Relaxed structures from a DFT study of randomly placed Si vacancies in TiSi2 (Fddd); 11.9 per 100 lattice sites, or 18% of the Si sites

They can include metastable forms, forms that only their symmetry keeps from distorting, and reference structures, such as a clean host or a free molecule. Many lattices were held, and may come from another functional. Learned potentials proposed many of the starting structures, and made any amorphous part.

A periodic cell (115 Si and 70 Ti atoms), relaxed in PBEsol with the lattice free:
185
Lattice="-11.9889 -4.1781 0.0857 1.9946 -11.5284 8.4088 -2.2907 7.7737 12.8285" pbc="T T T"
Si -11.444 -3.15 1.667
Si -4.396 -0.838 1.839
Ti -11.061 -5.7 2.139
Si -8.691 -4.381 2.143
Si -6.297 -2.583 2.288
Si -3.686 -4.246 2.398
Ti -2.098 -2.005 2.408
Si 0.197 -4.896 4.127
Ti -12.017 -3.692 4.196
Si -0.206 -2.426 4.161
Ti -9.624 -7.86 4.307
Si -7.264 -6.587 4.288
Si -9.77 -5.203 4.274
Si -4.833 -5.235 4.318
Ti -7.344 -3.921 4.273
Si -7.431 -1.398 4.288
Si -9.683 -2.656 4.378
Si -2.492 0.254 4.431
Ti -4.941 -8.101 4.454
Ti -4.785 -0.83 4.498
Ti -2.23 -4.452 4.595
Ti -1.707 -9.009 6.004
Si -3.779 -3.087 6.171
Ti -1.545 -1.519 6.169
Si 0.849 -8.248 6.293
Si -11.085 -7.26 6.336
Ti -10.851 -9.884 6.374
Si -8.459 -8.793 6.401
Si -6.224 -7.317 6.439
Ti -8.59 -6.04 6.401
Ti -3.779 -6.031 6.426
Si -6.152 -4.749 6.391
Si -11.001 -4.628 6.393
Si -1.22 1.192 6.367
Ti -6.007 -10.184 6.489
Si -1.289 -6.303 6.525
Si -8.547 -3.371 6.462
Ti -6.189 -2.169 6.486
Ti -10.897 -1.96 6.496
Si -8.451 -0.85 6.534
Si -5.953 0.351 6.633
Ti -3.672 1.429 6.602
Si -4.04 -8.595 6.777
Si -10.645 0.514 6.779
Si -7.194 -12.159 7.893
Si -0.081 -9.57 8.03
Ti -0.224 -3.996 8.314
Si -2.709 -2.42 8.294
Si -2.514 3.156 8.349
Si -0.171 -1.221 8.381
Si -9.493 -9.686 8.453
Si -9.752 -6.84 8.496
Si -7.368 -5.335 8.535
Si -2.618 -5.051 8.517
Ti -4.983 -3.931 8.485
Ti -9.734 -12.467 8.638
Ti -7.326 -8.045 8.55
Ti -2.45 -7.673 8.573
Si -4.966 -6.66 8.551
Si 0.128 -6.703 8.561
Ti -9.72 -4.088 8.567
Si -11.973 -2.757 8.617
Si -7.34 -2.757 8.637
Ti -2.375 0.354 8.609
Si -7.335 2.614 8.647
Si -2.373 -10.165 8.68
Si -5.134 -9.453 8.718
Si -9.673 -1.402 8.656
Ti -12.071 -0.119 8.735
Ti -7.346 -0.091 8.702
Ti -5.028 3.722 8.748
Ti -4.456 -11.942 8.767
Si -9.604 1.28 8.768
Si -4.855 0.61 8.993
Ti -0.066 -10.769 10.268
Ti -7.117 -13.263 10.433
Si -10.823 -8.875 10.423
Si -1.399 -3.172 10.447
Ti -3.761 -1.728 10.546
Ti -3.524 5.451 10.477
Ti -8.394 -10.245 10.582
Si -8.52 -7.371 10.613
Ti -10.917 -6.095 10.613
Ti -1.264 -5.889 10.629
Si -3.774 -4.57 10.598
Si -1.264 -0.522 10.611
Ti -1.177 2.172 10.606
Si -3.655 2.412 10.634
Si -6.105 -8.598 10.693
Si -1.317 -8.54 10.736
Si -3.694 -7.191 10.698
Ti -6.123 -5.937 10.656
Si -8.475 -4.687 10.711
Si -10.793 -3.351 10.731
Si -6.065 -3.19 10.699
Si -5.949 -11.142 10.813
Ti -3.69 -9.9 10.768
Ti -8.423 -1.956 10.811
Si -10.77 -0.694 10.794
Si -6.112 -0.574 10.822
Ti -10.887 2.066 10.787
Ti -6.201 2.197 10.826
Si -8.512 3.435 10.796
Si -8.437 0.765 10.867
Si -13.052 0.547 10.971
Si -9.741 -12.594 11.275
Si -10.786 -10.498 12.224
Ti -2.599 -3.777 12.626
Si -0.183 -2.651 12.575
Si -2.501 -1.06 12.645
Si -7.305 -9.109 12.744
Ti -9.744 -8.131 12.669
Si -7.386 -6.579 12.746
Ti -4.822 0.279 12.744
Ti -12.104 4.009 12.731
Ti 0.122 -8.564 12.831
Ti -4.946 -7.819 12.794
Si -2.373 -6.542 12.785
Si -9.74 -5.36 12.761
Si -4.892 -5.14 12.751
Ti -12.058 -4.022 12.811
Si -4.884 -2.477 12.848
Ti -2.453 3.814 12.807
Si -4.667 4.937 12.753
Ti -7.777 -11.586 12.904
Si -4.91 -10.489 12.904
Si -2.485 -9.257 12.855
Ti -7.258 -3.924 12.864
Si -9.626 -2.707 12.898
Si -12.005 -1.397 12.864
Ti -9.657 0.001 12.94
Si -9.685 2.754 12.89
Si -2.95 6.684 12.892
Si -7.212 -1.169 12.976
Si -12.026 1.331 12.969
Si -7.292 1.419 12.999
Ti -7.282 4.336 12.965
Si -5.056 2.705 13.088
Si -1.238 -4.637 14.465
Si -11.045 -7.445 14.722
Ti -1.312 -1.822 14.719
Ti -10.992 -10.18 14.762
Si -6.273 -7.178 14.817
Ti -3.768 -5.96 14.844
Si -3.571 -0.424 14.782
Si -8.667 -8.596 14.857
Ti -8.591 -5.93 14.899
Si -3.627 -3.279 14.895
Si -1.171 0.968 14.883
Ti -6.292 -9.81 14.952
Si -3.864 -8.639 14.953
Si -10.87 -4.661 14.96
Ti -10.762 -1.965 15.001
Si -13.138 -0.605 14.975
Si -10.797 0.744 15.044
Ti -3.593 2.178 15.036
Si -5.914 -4.412 15.076
Si -8.419 -3.291 15.068
Ti -5.937 -1.742 15.148
Si -8.365 -0.553 15.06
Ti -8.481 2.307 15.055
Si -1.746 -5.887 16.39
Ti -0.41 -3.784 16.806
Si -2.697 -2.176 16.821
Si -4.984 0.575 16.775
Si -10.03 -9.113 16.922
Si -10.111 -6.698 16.863
Si -5.388 -6.339 16.882
Ti -7.654 -7.594 16.969
Si -12.242 -5.28 16.973
Ti -2.462 0.377 17.009
Si -11.867 -2.794 17.141
Ti -9.517 -4.281 17.213
Si -7.027 -3.104 17.151
Si -9.539 -1.588 17.205
Ti -4.057 -4.277 17.425
Ti -6.646 -5.364 18.912
Si -1.894 -3.372 18.873
Si -8.882 -6.623 19.006
Si -4.171 -6.498 19.107
Ti -11.348 -6.078 19.13
Si -11.518 -8.617 19.216
Si -5.594 -3.18 19.308
Ti -3.562 -4.374 20.577
Si -7.835 -6.315 21.195
